Relaxed structures: Fm-3m Cu(111) on Pnma PtSi(101)

16 cells of Cu(111) on 3 of PtSi(101), with [2-1-1] along [1-1-1]; the film is strained by +2.1% and −2.0% in the plane and +0.1% along its normal. The learned potential PET-MAD placed the film on the substrate, for up to three pairs of terminations. DFT then relaxed up to 6 Å on each side of the interface, with the rest of the substrate held and the rest of the film rigid, and the same atoms of each slab alone.

The interface (Cu96Pt36Si36), relaxed in r2SCAN+rVV10:
168
Lattice="3.6061 8.1648 0 -10.8184 0 0 0 0 35.84" pbc="T T F"
Si -6.311 5.942 6.54
Si -2.705 5.942 6.54
Si 0.901 5.942 6.54
Pt -8.12 4.354 6.635
Pt -4.514 4.354 6.635
Pt -0.908 4.354 6.635
Pt -9.918 0.203 6.671
Pt -6.312 0.203 6.671
Pt -2.706 0.203 6.671
Si -6.313 2.577 7.201
Si -2.707 2.577 7.201
Si 0.899 2.577 7.201
Si -8.114 0.484 8.106
Si -4.508 0.484 8.106
Si -0.901 0.484 8.106
Si -8.106 5.231 8.78
Si -4.499 5.231 8.78
Si -0.893 5.231 8.78
Pt -8.121 2.79 9.034
Pt -4.515 2.79 9.034
Pt -0.909 2.79 9.034
Pt -6.302 6.804 9.062
Pt -2.695 6.804 9.062
Pt 0.911 6.804 9.062
Pt -8.108 0.395 10.557
Pt -4.502 0.395 10.557
Pt -0.896 0.395 10.557
Pt -6.316 4.449 10.617
Pt -2.71 4.449 10.617
Pt 0.896 4.449 10.617
Si -9.914 2.035 10.735
Si -6.308 2.035 10.735
Si -2.702 2.035 10.735
Si -6.311 6.823 11.437
Si -2.705 6.823 11.437
Si 0.901 6.823 11.437
Si -8.114 4.743 12.208
Si -4.508 4.743 12.208
Si -0.901 4.743 12.208
Si -8.107 1.387 12.934
Si -4.499 1.378 12.888
Si -0.897 1.383 12.894
Pt -0.891 7.118 13.028
Pt 2.682 7.125 13.025
Pt -4.51 7.158 13.044
Pt -6.306 3.049 13.056
Pt -2.703 3.029 13.063
Pt 0.914 3.046 13.053
Pt -9.984 0.72 14.549
Pt -6.225 0.71 14.558
Pt -2.693 0.683 14.611
Pt -8.095 4.803 14.593
Pt -4.5 4.817 14.587
Pt -0.901 4.777 14.584
Si -2.68 6.435 14.827
Si 0.9 6.394 14.82
Si -6.308 6.452 14.82
Si -6.302 2.996 15.489
Si -2.671 3.036 15.481
Si 0.948 2.982 15.501
Si -4.487 1.024 16.397
Si -0.897 0.976 16.491
Pt -0.872 3.333 16.984
Pt -8.076 3.374 16.991
Pt -4.474 3.398 16.967
Si -8.095 5.813 17.031
Si -4.502 5.864 16.956
Pt 0.909 7.42 16.978
Pt -6.316 7.501 16.958
Pt -2.614 7.473 16.97
Si -0.871 5.745 17.097
Si -8.06 0.961 17.161
Cu -5.242 1.307 18.792
Cu -0.998 1.728 19.018
Cu 0.994 3.281 19.026
Cu -3.464 5.343 19.026
Cu 2.799 7.387 19.044
Cu -9.561 0.762 19.147
Cu -3.19 2.826 19.112
Cu 0.811 5.834 19.053
Cu -3.05 0.324 19.249
Cu -7.512 2.265 19.209
Cu -5.551 3.808 19.2
Cu -1.219 4.394 19.242
Cu -7.77 4.813 19.184
Cu -5.728 6.33 19.16
Cu -1.414 6.925 19.198
Cu -3.71 7.917 19.237
Cu -0.225 0.524 21.139
Cu -4.713 2.534 21.121
Cu -0.428 3.056 21.144
Cu -4.502 0.049 21.209
Cu -6.726 1.056 21.192
Cu -2.44 1.586 21.196
Cu -9.005 2.064 21.18
Cu -6.965 3.604 21.228
Cu -2.694 4.112 21.194
Cu 1.569 4.6 21.15
Cu -4.938 5.14 21.177
Cu -0.647 5.662 21.214
Cu -7.209 6.148 21.174
Cu -2.918 6.623 21.181
Cu 1.369 7.151 21.15
Cu -5.169 7.681 21.208
Cu -1.68 0.312 23.213
Cu -8.213 0.833 23.233
Cu -3.927 1.347 23.227
Cu 0.344 1.839 23.214
Cu -6.177 2.358 23.229
Cu -1.897 2.876 23.229
Cu -8.444 3.381 23.225
Cu -4.167 3.882 23.203
Cu 0.12 4.39 23.214
Cu -6.412 4.923 23.236
Cu -2.13 5.419 23.241
Cu 2.143 5.923 23.217
Cu -4.384 6.439 23.236
Cu -0.097 6.961 23.234
Cu -6.644 7.466 23.221
Cu -2.361 7.967 23.226
Cu -3.143 0.102 25.273
Cu -9.679 0.613 25.273
Cu -5.397 1.123 25.273
Cu -1.115 1.633 25.273
Cu -7.651 2.143 25.273
Cu -3.369 2.654 25.273
Cu 0.914 3.164 25.273
Cu -5.623 3.674 25.273
Cu -1.34 4.185 25.273
Cu -7.876 4.695 25.273
Cu -3.594 5.205 25.273
Cu 0.688 5.715 25.273
Cu -5.848 6.226 25.273
Cu -1.566 6.736 25.273
Cu 2.717 7.246 25.273
Cu -3.819 7.757 25.273
Cu -0.306 0.419 27.303
Cu -6.842 0.929 27.303
Cu -2.56 1.44 27.303
Cu -9.096 1.95 27.303
Cu -4.814 2.46 27.303
Cu -0.531 2.97 27.303
Cu -7.067 3.481 27.303
Cu -2.785 3.991 27.303
Cu 1.497 4.501 27.303
Cu -5.039 5.012 27.303
Cu -0.757 5.522 27.303
Cu -7.293 6.032 27.303
Cu -3.01 6.543 27.303
Cu 1.272 7.053 27.303
Cu -5.264 7.563 27.303
Cu -0.982 8.073 27.303
Cu -1.754 0.223 29.327
Cu -8.29 0.734 29.327
Cu -4.007 1.244 29.327
Cu 0.275 1.754 29.327
Cu -6.261 2.264 29.327
Cu -1.979 2.775 29.327
Cu -8.515 3.285 29.327
Cu -4.233 3.795 29.327
Cu 0.05 4.306 29.327
Cu -6.487 4.816 29.327
Cu -2.204 5.326 29.327
Cu 2.078 5.837 29.327
Cu -4.458 6.347 29.327
Cu -0.176 6.857 29.327
Cu -6.712 7.367 29.327
Cu -2.43 7.878 29.327

The strained slab of Fm-3m Cu(111) alone (Cu96), relaxed in r2SCAN+rVV10:
96
Lattice="3.6061 8.1648 0 -10.8184 0 0 0 0 24" pbc="T T F"
Cu -3.021 0.211 6.929
Cu -9.557 0.72 6.93
Cu -5.275 1.229 6.929
Cu -0.992 1.741 6.929
Cu -7.529 2.25 6.93
Cu -3.246 2.763 6.93
Cu 1.036 3.271 6.931
Cu -5.502 3.78 6.929
Cu -1.218 4.291 6.929
Cu -7.756 4.802 6.93
Cu -3.472 5.309 6.929
Cu 0.81 5.823 6.929
Cu -5.725 6.331 6.931
Cu -1.443 6.842 6.929
Cu 2.839 7.354 6.931
Cu -3.697 7.862 6.929
Cu -4.479 0.004 8.954
Cu -0.197 0.516 8.956
Cu -6.734 1.025 8.955
Cu -2.45 1.537 8.956
Cu -8.988 2.047 8.957
Cu -4.705 2.556 8.955
Cu -0.423 3.068 8.956
Cu -6.959 3.577 8.956
Cu -2.676 4.088 8.956
Cu 1.607 4.6 8.956
Cu -4.931 5.109 8.956
Cu -0.646 5.619 8.956
Cu -7.182 6.132 8.956
Cu -2.901 6.638 8.953
Cu 1.383 7.15 8.955
Cu -5.153 7.662 8.956
Cu -1.656 0.312 10.986
Cu -8.193 0.823 10.987
Cu -3.91 1.332 10.986
Cu 0.371 1.844 10.986
Cu -6.163 2.353 10.986
Cu -1.882 2.864 10.986
Cu -8.418 3.373 10.987
Cu -4.136 3.884 10.986
Cu 0.146 4.395 10.987
Cu -6.39 4.905 10.986
Cu -2.108 5.415 10.986
Cu 2.175 5.925 10.987
Cu -4.362 6.436 10.986
Cu -0.079 6.946 10.985
Cu -6.614 7.458 10.987
Cu -2.334 7.966 10.985
Cu -3.113 0.11 13.017
Cu -9.649 0.62 13.017
Cu -5.367 1.13 13.017
Cu -1.085 1.641 13.017
Cu -7.621 2.151 13.017
Cu -3.338 2.661 13.017
Cu 0.944 3.171 13.017
Cu -5.592 3.682 13.017
Cu -1.31 4.192 13.017
Cu -7.846 4.702 13.017
Cu -3.564 5.213 13.017
Cu 0.718 5.723 13.017
Cu -5.818 6.233 13.017
Cu -1.535 6.744 13.017
Cu 2.747 7.254 13.017
Cu -3.789 7.764 13.017
Cu -0.276 0.426 15.048
Cu -6.812 0.937 15.048
Cu -2.53 1.447 15.048
Cu -9.066 1.957 15.048
Cu -4.783 2.468 15.048
Cu -0.501 2.978 15.048
Cu -7.037 3.488 15.048
Cu -2.755 3.999 15.048
Cu 1.527 4.509 15.048
Cu -5.009 5.019 15.048
Cu -0.727 5.529 15.048
Cu -7.263 6.04 15.048
Cu -2.98 6.55 15.048
Cu 1.302 7.06 15.048
Cu -5.234 7.571 15.048
Cu -0.952 8.081 15.048
Cu -1.723 0.231 17.071
Cu -8.259 0.741 17.071
Cu -3.977 1.251 17.071
Cu 0.305 1.762 17.071
Cu -6.231 2.272 17.071
Cu -1.949 2.782 17.071
Cu -8.485 3.292 17.071
Cu -4.203 3.803 17.071
Cu 0.08 4.313 17.071
Cu -6.456 4.823 17.071
Cu -2.174 5.334 17.071
Cu 2.108 5.844 17.071
Cu -4.428 6.354 17.071
Cu -0.146 6.865 17.071
Cu -6.682 7.375 17.071
Cu -2.399 7.885 17.071
